Relaxed structures: P31c Si3N4(10-10) on Pnma YScO3(100)

1 cell of Si3N4(10-10) on 1 of YScO3(100), with [0001] along [001]; the film is strained by +1.9% and −3.5% in the plane and +0.5% along its normal. The learned potential PET-MAD placed the film on the substrate, for up to three pairs of terminations. DFT then relaxed up to 6 Å on each side of the interface, with the rest of the substrate held and the rest of the film rigid, and the same atoms of each slab alone.

The interface (48 N, 42 O, 14 Sc, 36 Si and 14 Y atoms), relaxed in r2SCAN+rVV10:
154
Lattice="5.4169 0 0 0 7.8883 0 0 0 53.76" pbc="T T F"
O 3.432 0.138 6.981
O 3.432 3.809 6.98
O 0.574 1.974 7.428
Y 2.796 5.918 7.654
Sc 5.248 0.116 7.838
Sc 5.247 3.831 7.837
Y 2.654 1.975 7.992
O 4.911 5.918 7.991
O 1.573 4.487 8.936
O 1.574 7.346 8.936
O 4.4 0.506 9.585
O 4.399 3.435 9.583
O 1.989 1.973 10.259
Y 0.148 5.917 10.252
Sc 2.673 0.02 10.621
Sc 2.672 3.925 10.622
O 3.386 5.917 10.868
Y 5.303 1.973 11.012
O 1.044 4.484 11.767
O 1.046 7.349 11.767
O 3.734 0.532 12.378
O 3.734 3.413 12.378
Y 2.606 5.916 13.116
O 0.702 1.972 13.154
Sc 0 0 13.48
Sc 0 3.944 13.48
Y 2.811 1.972 13.843
O 4.715 5.916 13.806
O 1.683 4.476 14.581
O 1.683 7.357 14.581
O 4.392 0.532 15.235
O 4.392 3.413 15.235
O 2.006 1.972 16.011
Y 0.102 5.916 15.973
Sc 2.708 0 16.337
Sc 2.708 3.944 16.337
Y 5.314 1.972 16.701
O 3.41 5.916 16.663
O 1.025 4.476 17.439
O 1.025 7.357 17.439
O 3.734 0.532 18.093
O 3.734 3.413 18.093
Y 2.606 5.916 18.831
O 0.702 1.972 18.869
Sc 0 0 19.194
Sc 0 3.944 19.194
O 4.715 5.916 19.52
Y 2.811 1.972 19.558
O 1.683 4.476 20.296
O 1.683 7.357 20.296
O 4.403 0.54 20.912
O 4.357 3.447 20.91
Y 0.107 5.923 21.694
O 2.045 1.957 21.761
Sc 2.704 3.935 22.034
Sc 2.771 7.852 22.044
Y 5.302 2.062 22.389
O 3.431 5.894 22.412
O 0.964 4.443 23.156
O 1.166 7.276 23.25
O 3.929 0.525 23.654
O 3.72 3.521 23.802
O 0.622 2.014 24.441
Y 2.328 5.665 24.486
Sc 0.153 0.144 24.918
Y 2.768 1.828 25.036
Sc 5.279 3.911 25.203
O 0.487 6.052 25.815
O 1.727 3.681 26.009
N 3.586 5.377 26.272
O 1.698 0.484 26.462
N 4.353 0.164 26.553
N 4.162 2.837 26.626
Si 2.969 4.011 27.025
Si 4.67 6.443 26.952
Si 4.465 1.476 27.609
Si 1.808 0.553 28.095
N 0.437 1.47 28.592
N 3.13 1.455 28.682
N 2.623 4.183 28.676
N 4.551 6.264 28.687
N 1.768 6.924 28.968
Si 2.997 5.756 29.304
Si 2.925 2.809 29.709
Si 0.294 6.729 29.877
Si 0.22 1.803 30.274
N 4.428 3.002 30.548
N 5.369 0.208 30.901
N 1.699 2.495 30.855
N 0.514 5.449 31.029
N 3.223 5.424 30.994
Si 4.592 4.476 31.445
Si 1.886 5.524 32.057
Si 0.267 0.026 32.597
Si 1.871 2.536 32.562
N 1.76 7.068 32.844
N 0.494 1.671 33.13
N 3.203 1.668 33.185
N 1.875 4.169 33.159
N 4.584 4.171 33.157
N 4.47 7.069 33.472
Si 2.975 0.026 33.719
Si 4.578 2.537 33.752
Si 4.579 5.521 34.258
Si 1.874 4.467 34.87
N 0.492 5.389 35.313
N 3.197 5.464 35.278
N 2.644 0.236 35.401
N 4.456 2.454 35.477
N 1.753 3.004 35.793
Si 2.961 1.807 36.063
Si 2.961 6.756 36.414
Si 0.252 2.809 36.639
Si 0.253 5.749 36.994
N 4.462 6.947 37.26
N 1.749 6.399 37.576
N 3.201 1.448 37.744
N 5.355 4.177 37.652
N 0.489 1.517 37.774
Si 4.582 0.521 38.183
Si 1.869 1.576 38.797
Si 0.267 3.971 39.336
Si 1.871 6.48 39.301
N 1.76 3.124 39.582
N 1.875 0.225 39.898
N 4.584 0.227 39.896
N 0.494 5.615 39.869
N 3.203 5.612 39.924
N 4.47 3.125 40.211
Si 2.975 3.97 40.457
Si 4.578 6.481 40.491
Si 4.579 1.577 40.997
Si 1.824 0.501 41.616
N 3.166 1.507 41.973
N 0.454 1.43 42.081
N 2.643 4.196 42.121
N 4.457 6.448 42.223
N 1.663 6.927 42.522
Si 2.936 5.809 42.723
Si 2.953 2.803 43.08
Si 0.215 6.68 43.519
Si 0.24 1.793 43.766
N 4.412 2.972 44.006
N 1.754 2.467 44.233
N 3.188 5.642 44.367
N 0.097 0.231 44.563
N 0.425 5.29 44.687
Si 4.302 4.465 44.91
Si 1.973 5.507 45.602
Si 2.078 2.693 45.894
Si 0.962 0.219 46.106
N 2.991 4.076 46.2
N 1.764 6.795 46.609
N 1.165 1.72 46.802

The strained slab of P31c Si3N4(10-10) alone (48 N and 36 Si atoms), relaxed in r2SCAN+rVV10:
84
Lattice="5.4169 0 0 0 7.8883 0 0 0 33.6" pbc="T T F"
N 3.894 5.645 6.521
N 4.444 2.832 6.698
N 0.262 0.146 7.137
Si 3.683 4.153 7.223
Si 4.784 6.64 7.426
Si 4.673 1.569 7.728
Si 1.579 0.524 8.402
N 3.117 1.348 8.634
N 2.809 4.18 8.754
N 0.479 1.72 8.951
N 4.445 6.423 9.086
N 1.683 6.908 9.3
Si 2.934 5.74 9.557
Si 2.916 2.741 9.8
Si 0.228 6.759 10.244
Si 0.224 1.876 10.598
N 4.362 2.987 10.801
N 1.749 2.512 11.097
N 5.358 0.266 11.201
N 3.136 5.379 11.24
N 0.433 5.457 11.346
Si 4.508 4.453 11.707
Si 1.84 5.519 12.332
Si 1.874 2.542 12.832
Si 0.27 0.032 12.867
N 1.763 7.074 13.114
N 0.498 1.677 13.4
N 1.879 4.175 13.429
N 4.587 4.177 13.427
N 3.206 1.674 13.455
N 4.473 7.075 13.742
Si 2.978 0.032 13.988
Si 4.581 2.543 14.022
Si 4.582 5.527 14.528
Si 1.877 4.473 15.14
N 3.2 5.47 15.548
N 0.495 5.395 15.583
N 2.648 0.242 15.671
N 4.459 2.46 15.746
N 1.756 3.01 16.063
Si 2.964 1.812 16.332
Si 2.964 6.762 16.684
Si 0.255 2.814 16.908
Si 0.256 5.755 17.263
N 4.465 6.953 17.529
N 1.752 6.405 17.846
N 5.358 4.183 17.922
N 0.493 1.522 18.044
N 3.204 1.454 18.013
Si 4.585 0.527 18.453
Si 1.872 1.581 19.067
Si 0.27 3.976 19.605
Si 1.874 6.486 19.57
N 1.763 3.13 19.852
N 0.498 5.621 20.139
N 1.879 0.231 20.168
N 4.587 0.233 20.165
N 3.206 5.618 20.194
N 4.473 3.131 20.481
Si 2.978 3.976 20.727
Si 4.581 6.487 20.761
Si 4.582 1.582 21.267
Si 1.827 0.507 21.885
N 3.169 1.513 22.243
N 0.457 1.436 22.351
N 2.646 4.202 22.391
N 4.46 6.453 22.493
N 1.666 6.933 22.792
Si 2.939 5.814 22.993
Si 2.956 2.809 23.349
Si 0.218 6.686 23.789
Si 0.243 1.798 24.035
N 4.415 2.978 24.276
N 1.757 2.473 24.503
N 3.191 5.648 24.636
N 0.1 0.237 24.833
N 0.428 5.296 24.957
Si 4.305 4.471 25.179
Si 1.976 5.513 25.872
Si 2.081 2.699 26.164
Si 0.965 0.225 26.376
N 2.994 4.081 26.47
N 1.767 6.801 26.879
N 1.168 1.726 27.072

The interface (48 N, 42 O, 14 Sc, 36 Si and 14 Y atoms), relaxed in r2SCAN+rVV10:
154
Lattice="5.4169 0 0 0 7.8883 0 0 0 53.76" pbc="T T F"
O 3.432 0.138 7.263
O 3.432 3.809 7.262
O 0.574 1.974 7.71
Y 2.796 5.918 7.936
Sc 5.248 0.116 8.12
Sc 5.247 3.831 8.119
Y 2.654 1.975 8.274
O 4.911 5.918 8.273
O 1.573 4.487 9.219
O 1.574 7.346 9.218
O 4.4 0.506 9.867
O 4.399 3.435 9.866
O 1.989 1.973 10.541
Y 0.148 5.917 10.534
Sc 2.673 0.02 10.903
Sc 2.672 3.925 10.904
O 3.386 5.917 11.151
Y 5.303 1.973 11.294
O 1.044 4.484 12.049
O 1.046 7.349 12.049
O 3.734 0.532 12.66
O 3.734 3.413 12.66
O 0.702 1.972 13.436
Y 2.606 5.916 13.398
Sc 0 0 13.762
Sc 0 3.944 13.762
Y 2.811 1.972 14.126
O 4.715 5.916 14.088
O 1.683 4.476 14.863
O 1.683 7.357 14.863
O 4.392 0.532 15.517
O 4.392 3.413 15.517
O 2.006 1.972 16.293
Y 0.102 5.916 16.255
Sc 2.708 0 16.619
Sc 2.708 3.944 16.619
O 3.41 5.916 16.945
Y 5.314 1.972 16.983
O 1.025 4.476 17.721
O 1.025 7.357 17.721
O 3.734 0.532 18.375
O 3.734 3.413 18.375
Y 2.606 5.916 19.113
O 0.702 1.972 19.151
Sc 0 0 19.477
Sc 0 3.944 19.477
Y 2.811 1.972 19.84
O 4.715 5.916 19.802
O 1.683 4.476 20.578
O 1.683 7.357 20.578
O 4.329 0.603 21.2
O 4.441 3.489 21.317
O 2.03 2.028 22.019
Y 0.083 5.922 21.969
Sc 2.653 3.983 22.176
Sc 2.743 0.06 22.42
O 3.417 5.891 22.778
Y 5.415 2.114 22.897
O 0.815 7.586 23.229
O 1.048 4.389 23.343
O 3.764 0.814 24.055
Y 2.57 5.271 24.856
Sc 5.363 7.86 25.004
O 0.619 1.931 25.172
O 3.654 3.464 25.276
O 1.811 7.318 25.705
O 4.285 6.296 25.832
Y 2.644 1.632 25.972
O 1.374 5.07 26.72
Sc 5.278 3.442 26.78
Si 1.493 6.64 27.185
Si 4.264 6.332 27.492
N 0.109 7.467 27.736
N 4.041 1.981 27.968
N 1.326 2.089 27.989
N 4.513 4.802 28.079
N 2.834 7.059 28.084
Si 0.01 1.141 28.54
Si 2.68 2.195 29.045
Si 4.248 4.581 29.731
Si 2.713 7.12 29.809
N 2.778 3.705 29.936
N 5.394 0.847 30.264
N 2.679 0.885 30.267
N 1.344 6.225 30.294
N 4.049 6.211 30.358
N 0.077 3.738 30.567
Si 1.576 4.566 30.823
Si 5.398 7.101 30.883
Si 5.396 2.201 31.364
Si 2.686 1.185 31.977
N 4.069 2.093 32.423
N 1.357 2.162 32.393
N 1.917 4.82 32.502
N 0.121 7.059 32.598
N 2.813 7.594 32.901
Si 1.605 6.397 33.171
Si 1.606 3.458 33.522
Si 4.314 7.399 33.747
Si 4.313 2.451 34.102
N 0.104 3.649 34.368
N 2.817 3.101 34.684
N 4.628 0.879 34.76
N 1.365 6.039 34.852
N 4.077 6.107 34.883
Si 5.401 5.112 35.291
Si 2.697 6.166 35.905
Si 4.3 0.672 36.444
Si 2.695 3.182 36.409
N 2.806 7.715 36.691
N 1.363 2.314 37.032
N 4.072 2.317 36.977
N 2.691 4.815 37.006
N 5.399 4.817 37.004
N 0.097 7.715 37.319
Si 1.592 0.672 37.566
Si 5.406 3.183 37.599
Si 5.404 6.167 38.105
Si 2.692 5.113 38.717
N 1.369 6.111 39.125
N 1.922 0.883 39.248
N 4.074 6.035 39.16
N 0.111 3.1 39.323
N 2.813 3.65 39.64
Si 1.605 2.453 39.909
Si 1.606 7.402 40.261
Si 4.314 3.455 40.486
Si 4.313 6.395 40.84
N 0.104 7.593 41.106
N 2.817 7.045 41.423
N 4.628 4.823 41.499
N 1.37 2.118 41.58
N 4.075 2.151 41.564
Si 5.407 1.193 41.99
Si 2.725 2.229 42.616
Si 2.736 7.137 43.131
Si 4.33 4.596 43.227
N 2.871 3.678 43.545
N 2.739 0.883 43.68
N 5.397 0.915 43.681
N 4.13 6.276 43.653
N 1.499 6.413 44.02
N 0.093 3.798 44.18
Si 0.019 7.172 44.189
Si 5.382 2.221 44.843
Si 1.754 3.931 44.897
Si 2.636 1.275 45.364
N 1.445 2.346 45.646
Si 1.767 6.356 45.813
N 4.203 1.743 45.994
N 0.153 7.086 45.998
N 2.227 4.867 46.171
N 2.723 7.69 46.333
Si 4.346 0.14 46.51

The strained slab of P31c Si3N4(10-10) alone (48 N and 36 Si atoms), relaxed in r2SCAN+rVV10:
84
Lattice="5.4169 0 0 0 7.8883 0 0 0 33.6" pbc="T T F"
Si 1.628 0.103 7.288
N 0.009 7.656 7.463
N 4.915 4.841 7.606
N 1.488 1.707 7.806
N 2.848 7.053 7.792
Si 4.455 6.334 7.977
N 4.141 2.32 8.152
Si 5.336 1.246 8.432
Si 4.446 3.908 8.885
Si 2.662 2.197 8.96
N 2.794 3.779 9.605
Si 2.705 7.161 9.602
N 4.188 6.399 9.771
N 0.018 0.863 10.118
N 2.671 0.898 10.13
N 1.404 6.26 10.14
N 0.156 3.655 10.233
Si 1.61 4.578 10.553
Si 0.011 7.115 10.668
Si 0.003 2.217 11.18
Si 2.691 1.183 11.817
N 1.353 2.138 12.235
N 4.072 2.107 12.227
N 1.892 4.798 12.276
N 0.084 7.004 12.383
N 2.806 7.58 12.702
Si 1.598 6.382 12.971
Si 1.599 3.443 13.323
Si 4.307 7.384 13.547
Si 4.306 2.436 13.902
N 0.097 3.634 14.168
N 2.81 3.086 14.485
N 4.621 0.864 14.56
N 1.358 6.024 14.652
N 4.07 6.092 14.683
Si 5.394 5.097 15.092
Si 2.69 6.151 15.706
Si 4.293 0.658 16.244
Si 2.688 3.167 16.209
N 2.799 7.7 16.491
N 1.356 2.299 16.833
N 4.065 2.302 16.778
N 2.684 4.801 16.807
N 5.392 4.802 16.804
N 0.09 7.7 17.12
Si 1.585 0.657 17.366
Si 5.399 3.169 17.4
Si 5.397 6.152 17.906
Si 2.685 5.098 18.517
N 1.362 6.096 18.926
N 1.915 0.868 19.048
N 4.067 6.021 18.961
N 0.103 3.085 19.124
N 2.806 3.635 19.44
Si 1.598 2.438 19.71
Si 1.599 7.387 20.061
Si 4.307 3.44 20.286
Si 4.306 6.38 20.641
N 0.097 7.579 20.907
N 2.81 7.03 21.224
N 4.621 4.808 21.299
N 1.363 2.103 21.381
N 4.068 2.136 21.365
Si 5.399 1.178 21.791
Si 2.718 2.214 22.416
Si 2.729 7.122 22.932
Si 4.322 4.581 23.028
N 2.864 3.663 23.346
N 2.732 0.869 23.481
N 5.39 0.9 23.481
N 4.122 6.261 23.454
N 1.492 6.398 23.821
N 0.086 3.784 23.98
Si 0.011 7.158 23.99
Si 5.375 2.206 24.643
Si 1.747 3.916 24.697
Si 2.629 1.261 25.165
N 1.438 2.331 25.447
Si 1.76 6.341 25.614
N 4.196 1.728 25.795
N 0.145 7.071 25.799
N 2.22 4.852 25.971
N 2.716 7.676 26.133
Si 4.339 0.125 26.31
